Relaxed structures: P63/mmc Dy(0001) on Fddd TiSi2(001)

7 cells of Dy(0001) on 4 of TiSi2(001), with [5-4-10] along [110]; the film is strained by −0.2% and −0.8% in the plane and +0.5% along its normal. The learned potential PET-MAD placed the film on the substrate, for up to three pairs of terminations. DFT then relaxed up to 6 Å on each side of the interface, with the rest of the substrate held and the rest of the film rigid, and the same atoms of each slab alone.

The interface (Dy35Si48Ti24), relaxed in r2SCAN+rVV10:
107
Lattice="9.513 0 0 4.7149 8.2623 0 0 0 38.4" pbc="T T F"
Si 2.381 1.488 6.948
Si 7.138 1.488 6.948
Si 4.732 2.642 6.949
Si 9.489 2.642 6.949
Ti 7.11 4.13 6.925
Ti 11.866 4.13 6.925
Si 4.739 5.619 6.948
Si 9.495 5.619 6.948
Si 7.09 6.773 6.949
Si 11.846 6.773 6.949
Ti 9.467 8.261 6.925
Ti 14.224 8.261 6.925
Ti 2.377 -0.001 9.028
Ti 7.134 -0.001 9.028
Ti 4.735 4.131 9.028
Ti 9.491 4.131 9.028
Si 4.777 1.376 9.056
Si 9.534 1.376 9.056
Si 2.334 2.752 9.055
Si 7.091 2.752 9.055
Si 7.135 5.507 9.056
Si 11.891 5.507 9.056
Si 4.692 6.883 9.055
Si 9.448 6.883 9.055
Si 1.158 0.661 11.161
Si 5.915 0.661 11.161
Ti 3.556 2.065 11.164
Ti 8.313 2.065 11.164
Si 5.951 3.47 11.161
Si 10.708 3.47 11.161
Si 3.515 4.792 11.161
Si 8.272 4.792 11.161
Ti 5.913 6.197 11.164
Ti 10.67 6.197 11.164
Si 8.309 7.601 11.161
Si 13.065 7.601 11.161
Si 3.496 0.687 13.252
Si 8.293 0.663 13.304
Ti 5.946 2.056 13.273
Ti 10.669 2.075 13.287
Si 3.579 3.468 13.276
Si 8.331 3.471 13.336
Si 5.9 4.79 13.333
Si 10.647 4.795 13.276
Ti 3.555 6.188 13.285
Ti 8.28 6.206 13.273
Si 5.931 7.601 13.304
Si 10.731 7.577 13.252
Ti 4.756 0.003 15.256
Si 2.397 1.441 15.414
Si 4.732 2.817 15.354
Ti 11.872 4.137 15.414
Si 9.497 5.446 15.355
Si 11.827 6.83 15.414
Ti 9.512 0.005 15.463
Si 7.153 1.41 15.456
Si 9.454 2.683 15.479
Si 4.777 5.581 15.467
Si 7.074 6.859 15.451
Ti 7.116 4.136 15.562
Si 4.76 1.391 17.267
Si 9.493 6.871 17.266
Ti 2.501 0.075 17.489
Ti 9.427 4.079 17.541
Ti 4.779 4.185 17.528
Ti 11.759 8.188 17.497
Si 2.498 2.802 17.641
Si 11.714 5.463 17.66
Si 4.628 6.944 17.714
Si 9.591 1.279 17.771
Si 6.88 2.522 17.877
Si 7.353 5.771 17.861
Dy 4.454 1.88 19.911
Dy 9.754 6.436 19.922
Dy 7.869 0.879 20.126
Dy 10.634 2.85 20.106
Dy 3.601 5.456 20.127
Dy 6.236 7.53 20.058
Dy 7.04 4.173 20.285
Dy 8.371 8.148 22.852
Dy 9.798 1.018 22.963
Dy 6.399 2.205 22.999
Dy 3.042 3.406 22.969
Dy 9.154 4.597 22.958
Dy 5.698 5.786 23.017
Dy 11.776 6.963 22.972
Dy 7.761 0.65 25.732
Dy 4.357 1.83 25.732
Dy 10.467 3.01 25.732
Dy 7.063 4.191 25.732
Dy 3.66 5.371 25.732
Dy 9.769 6.551 25.732
Dy 6.366 7.732 25.732
Dy 9.796 1.043 28.605
Dy 6.393 2.223 28.605
Dy 2.989 3.404 28.605
Dy 9.099 4.584 28.605
Dy 5.695 5.764 28.605
Dy 11.805 6.944 28.605
Dy 8.402 8.125 28.605
Dy 7.747 0.658 31.359
Dy 4.344 1.838 31.359
Dy 10.453 3.018 31.359
Dy 7.05 4.199 31.359
Dy 3.646 5.379 31.359
Dy 9.756 6.559 31.359
Dy 6.353 7.74 31.359

The strained slab of P63/mmc Dy(0001) alone (Dy35), relaxed in r2SCAN+rVV10:
35
Lattice="9.513 0 0 4.7149 8.2623 0 0 0 25.6" pbc="T T F"
Dy 7.772 0.653 7.248
Dy 7.074 4.194 7.249
Dy 4.368 1.833 7.25
Dy 10.477 3.014 7.25
Dy 3.671 5.374 7.252
Dy 9.78 6.555 7.252
Dy 6.377 7.735 7.25
Dy 9.812 1.042 9.981
Dy 6.409 2.222 9.981
Dy 3.006 3.403 9.982
Dy 9.115 4.583 9.982
Dy 5.712 5.764 9.982
Dy 11.821 6.944 9.982
Dy 8.418 8.125 9.982
Dy 7.776 0.653 12.807
Dy 4.373 1.833 12.807
Dy 10.482 3.014 12.807
Dy 7.079 4.194 12.807
Dy 3.675 5.374 12.807
Dy 9.785 6.555 12.807
Dy 6.381 7.735 12.807
Dy 9.812 1.046 15.68
Dy 6.408 2.226 15.68
Dy 3.005 3.407 15.68
Dy 9.114 4.587 15.68
Dy 5.711 5.768 15.68
Dy 11.82 6.948 15.68
Dy 8.417 8.128 15.68
Dy 7.763 0.661 18.434
Dy 4.359 1.841 18.434
Dy 10.469 3.022 18.434
Dy 7.065 4.202 18.434
Dy 3.662 5.382 18.434
Dy 9.771 6.563 18.434
Dy 6.368 7.743 18.434
